Relaxed surfaces of LiFe2Rh3O8 (R3m)

Miller indices refer to the conventional cell with roughly a = 6.1 Å, c = 14.5 Å. A slab's termination, or an adsorbate's site, needn't be the most stable one. Unless it was free, the lattice is the bulk crystal's, which may come from another functional.

A (0001) slab (6 Fe, 3 Li, 24 O and 9 Rh atoms, net moment 0.2 μB), relaxed in r2SCAN+U with the first 14 atoms held:
42
Lattice="6.0493 0 0 -3.0246 5.2388 0 0 0 27.9794" pbc="T T F"
Fe 0 3.493 11.942
Li 0 0 12.567
O 3.025 1.746 13.21
O 0 1.898 13.154
O -1.381 4.29 13.154
O 1.381 4.29 13.154
Rh -1.492 2.631 14.295
Rh 1.492 2.631 14.295
Rh 0 5.216 14.295
O 0 3.493 15.332
O 1.586 0.916 15.483
O 4.463 0.916 15.483
O 3.025 3.407 15.483
Fe 0 0 16.037
Fe 0 0 7.375
Li 3.025 1.746 8.095
O 1.436 0.829 8.367
O 4.613 0.829 8.367
O 3.025 3.581 8.367
O 0 3.493 8.52
Rh 0 1.743 9.509
Rh -1.515 4.367 9.509
Rh 1.515 4.367 9.509
O 0 0 10.558
O -1.44 2.661 10.702
O 1.44 2.661 10.702
O 0 5.155 10.702
Fe 3.025 1.746 11.278
Fe 3.025 1.746 16.736
Li 0 3.493 17.276
O 3.025 0.139 17.938
O 1.633 2.55 17.938
O 4.416 2.55 17.938
O 0 0 17.961
Rh 1.524 0.88 19.086
Rh 4.526 0.88 19.086
Rh 3.025 3.479 19.086
O 0 1.673 20.113
O 3.025 1.746 20.089
O -1.575 4.402 20.113
O 1.575 4.402 20.113
Fe 0 3.493 20.31

A (11-20) slab (8 Fe, 4 Li, 32 O and 12 Rh atoms), relaxed in r2SCAN+U:
56
Lattice="5.9138 0 0 -0.274 8.4553 0 0 0 26.5865" pbc="T T F"
O 5.685 5.22 7.291
O 5.783 1.244 7.443
Rh 5.712 3.342 7.398
Rh 1.359 1.01 8.746
O 4.376 2.971 8.79
O 1.198 3.058 8.751
Fe 5.649 6.338 8.756
O 1.253 7.495 8.813
O 4.139 7.468 8.833
Fe 4.532 0.896 8.886
Li 2.826 4.115 8.951
O 2.94 0.983 10.165
O 0.054 1.142 10.231
Rh 2.672 7.352 10.245
Rh 5.778 3.123 10.281
O 5.709 5.19 10.362
O 2.735 5.337 10.391
Fe 2.798 2.032 11.77
O 1.279 3.214 11.782
O 4.372 3.19 11.788
Fe 1.279 5.299 11.777
Rh 4.199 5.267 11.783
O 1.323 7.276 11.774
O 4.025 7.267 11.772
Li -0.256 8.403 11.842
O 5.708 5.213 13.226
O 2.725 5.347 13.162
Rh 5.774 3.131 13.328
Rh 2.68 7.358 13.258
O 2.888 0.985 13.36
O 5.819 1.119 13.424
Li 2.838 4.176 14.745
Rh 1.379 1.04 14.804
Fe 4.373 1.071 14.81
O 1.205 3.04 14.815
O 4.417 3.049 14.813
Fe 5.618 6.26 14.817
O 1.278 7.418 14.799
O 4.099 7.441 14.805
O 2.889 0.962 16.224
O 5.829 1.109 16.195
Rh 5.765 3.124 16.341
Rh 2.684 7.35 16.305
O -0.153 5.211 16.421
O 2.874 5.37 16.356
Li -0.268 8.343 17.635
Fe 1.438 5.124 17.701
Fe 2.829 2.11 17.831
O 1.319 3.24 17.753
O 4.347 3.268 17.774
Rh 4.179 5.238 17.841
O 1.282 7.199 17.797
O 4.017 7.286 17.836
O 2.69 5.472 19.143
Rh 2.618 7.569 19.189
O 2.865 0.992 19.295

A (0001) slab (12 Fe, 6 Li, 48 O and 18 Rh atoms, net moment 0.2 μB), relaxed in r2SCAN+U with the first 30 atoms held:
84
Lattice="6.0493 0 0 0 10.4776 0 0 0 28.6571" pbc="T T F"
Fe 0 3.493 11.942
Fe 3.025 8.731 11.942
Li 0 0 12.567
Li 3.025 5.239 12.567
O 3.025 1.746 13.21
O 0 1.898 13.154
O 1.381 4.29 13.154
O 4.668 4.29 13.154
O 0 6.985 13.21
O 3.025 7.137 13.154
O 1.644 9.529 13.154
O 4.406 9.529 13.154
Rh 1.492 2.631 14.295
Rh 4.557 2.631 14.295
Rh 0 5.216 14.295
Rh 1.532 7.87 14.295
Rh 4.517 7.87 14.295
Rh 3.025 10.455 14.295
O 0 3.493 15.332
O 3.025 8.731 15.332
O 1.586 0.916 15.483
O 4.463 0.916 15.483
O 3.025 3.407 15.483
O 1.438 6.155 15.483
O 4.611 6.155 15.483
O 0 8.646 15.483
Fe 0 0 16.037
Fe 3.025 5.239 16.037
Fe 3.025 1.746 16.715
Fe 0 6.985 16.715
Fe 0 10.47 7.362
Li 3.025 1.785 8.043
Li 0 6.948 8.016
O 1.437 0.83 8.357
O 4.612 0.83 8.357
O 0 8.808 8.363
O 0 3.516 8.512
O 3.025 8.71 8.514
O 3.025 3.59 8.572
O 1.583 6.078 8.567
O 4.466 6.078 8.567
Rh 0 1.754 9.497
Rh 1.541 4.391 9.486
Rh 4.508 4.391 9.486
Rh 3.025 6.939 9.48
Rh 1.512 9.6 9.5
Rh 4.538 9.6 9.5
O 0 0.006 10.539
O 3.025 5.231 10.592
O 1.429 2.655 10.712
O 4.62 2.655 10.712
O 0 5.141 10.725
O 1.589 7.911 10.715
O 4.46 7.911 10.715
O 3.025 10.393 10.698
Fe 3.025 1.748 11.261
Fe 0 6.986 11.262
Li 0 3.487 17.112
Li 3.025 8.718 17.331
O 3.025 0.167 17.917
O 1.559 2.573 17.943
O 4.49 2.573 17.943
O 1.365 7.774 17.925
O 4.685 7.774 17.925
O 3.025 5.238 17.955
O 0 5.282 17.975
O 0 10.474 17.975
Rh 1.535 0.892 19.069
Rh 4.515 0.892 19.069
Rh 3.025 3.488 19.081
Rh 1.511 6.11 19.098
Rh 4.538 6.11 19.098
Rh 0 8.697 19.081
Fe 0 3.539 19.618
O 3.025 1.754 20.08
O 1.573 4.39 20.114
O 4.476 4.39 20.114
O 3.025 6.845 20.128
O 0 6.978 20.099
O 0 1.717 20.239
O 1.422 9.676 20.308
O 4.627 9.676 20.308
Fe 3.025 8.667 20.462
Fe 0 0.078 21.269

A (01-12) slab (6 Fe, 3 Li, 24 O and 9 Rh atoms, net moment 0.1 μB), relaxed in r2SCAN+U with the first 14 atoms held:
42
Lattice="5.9138 0 0 0 6.0493 0 0 0 25.9959" pbc="T T F"
Li 3.086 3.025 11.398
Rh 1.705 0 12.437
Fe 4.621 0 12.438
O 0.191 1.438 12.381
O 0.191 4.611 12.381
O 3.172 1.381 12.51
O 3.172 4.668 12.51
Fe 0.286 3.025 13.447
O 1.886 0 14.44
O 4.585 0 14.441
Rh 3.232 1.492 14.523
Rh 3.232 4.557 14.523
O 1.814 3.025 14.598
O 4.629 3.025 14.596
Li 0.113 0 7.653
O 2.983 1.585 8.187
Rh 4.469 3.025 8.198
O 2.983 4.465 8.187
O 0.118 1.71 8.251
O 0.118 4.339 8.251
Fe 1.693 3.025 8.408
Fe 3.094 0 9.199
O 4.725 3.025 10.233
O 4.656 0 10.331
Rh 0.138 1.539 10.3
O 1.492 3.025 10.329
Rh 0.138 4.51 10.3
O 1.517 0 10.36
Li 0.266 0 15.65
O 3.309 1.588 16.599
O 3.309 4.462 16.599
O 0.364 1.657 16.747
Fe 1.893 3.025 16.734
Rh 4.816 3.025 16.67
O 0.364 4.392 16.747
Fe 3.375 0 17.73
O 5.039 3.025 18.646
O 1.769 0 18.721
O 4.948 0 18.748
Rh 0.409 1.485 18.702
O 1.694 3.025 18.668
Rh 0.409 4.564 18.702

A (01-15) slab (10 Fe, 5 Li, 40 O and 15 Rh atoms, net moment 0.1 μB), relaxed in r2SCAN+U with the first 28 atoms held:
70
Lattice="6.0493 0 0 3.0246 9.9505 0 0 0 27.8281" pbc="T T F"
O 3.025 2.708 11.8
O 4.463 7.561 11.803
O 7.636 7.561 11.803
O 6.049 2.602 11.922
Li 3.025 0.761 12.195
Rh 1.532 3.899 12.449
Rh 4.517 3.899 12.449
Fe 3.025 8.88 12.485
Fe 6.049 7.023 12.728
O 3.025 5.152 12.947
O 6.049 5.15 13.12
O 1.381 0.21 13.166
O 4.668 0.21 13.166
Rh 6.049 1.57 13.722
O 1.438 2.964 14.315
O 4.611 2.964 14.315
O 3.025 8.062 14.313
O 6.049 7.956 14.435
Li 3.025 6.115 14.708
Fe 6.049 4.283 14.997
Rh 4.517 9.252 14.962
Rh 7.582 9.252 14.962
Fe 3.025 2.426 15.24
O 6.049 0.555 15.459
O 3.025 0.553 15.633
O 4.668 5.564 15.678
O 7.43 5.564 15.678
Rh 6.049 6.923 16.235
Li 6.049 0.174 7.739
Fe 6.049 8.177 7.684
O 4.632 9.432 8.074
O 7.466 9.432 8.074
Rh 3.025 0.867 8.705
O 1.591 2.198 9.289
O 4.458 2.198 9.289
O 6.049 7.214 9.346
O 3.025 7.249 9.485
Rh 4.537 8.481 9.932
Rh 7.562 8.481 9.932
Fe 3.025 3.363 10.018
Li 6.049 5.43 9.979
Fe 6.049 1.72 10.223
O 6.049 9.762 10.375
O 1.683 4.775 10.603
O 4.367 4.775 10.603
O 3.025 9.761 10.562
Rh 3.025 6.169 11.186
O 6.049 3.469 16.833
O 4.611 8.324 16.814
O 7.488 8.324 16.814
O 3.025 3.359 16.916
Li 6.049 1.496 17.172
Rh 1.508 4.681 17.492
Rh 4.542 4.681 17.492
Fe 6.049 9.558 17.535
Fe 3.025 7.762 17.798
O 6.049 5.909 17.948
O 3.025 5.888 17.974
O 1.638 0.974 18.21
O 4.411 0.974 18.21
Rh 3.025 2.348 18.753
O 1.573 3.648 19.208
O 4.477 3.648 19.208
O 6.049 8.857 19.348
O 3.025 8.767 19.388
Rh 1.502 0.05 19.94
Rh 4.547 0.05 19.94
Fe 6.049 2.955 19.859
O 3.025 1.27 20.443
O 6.049 1.259 20.56
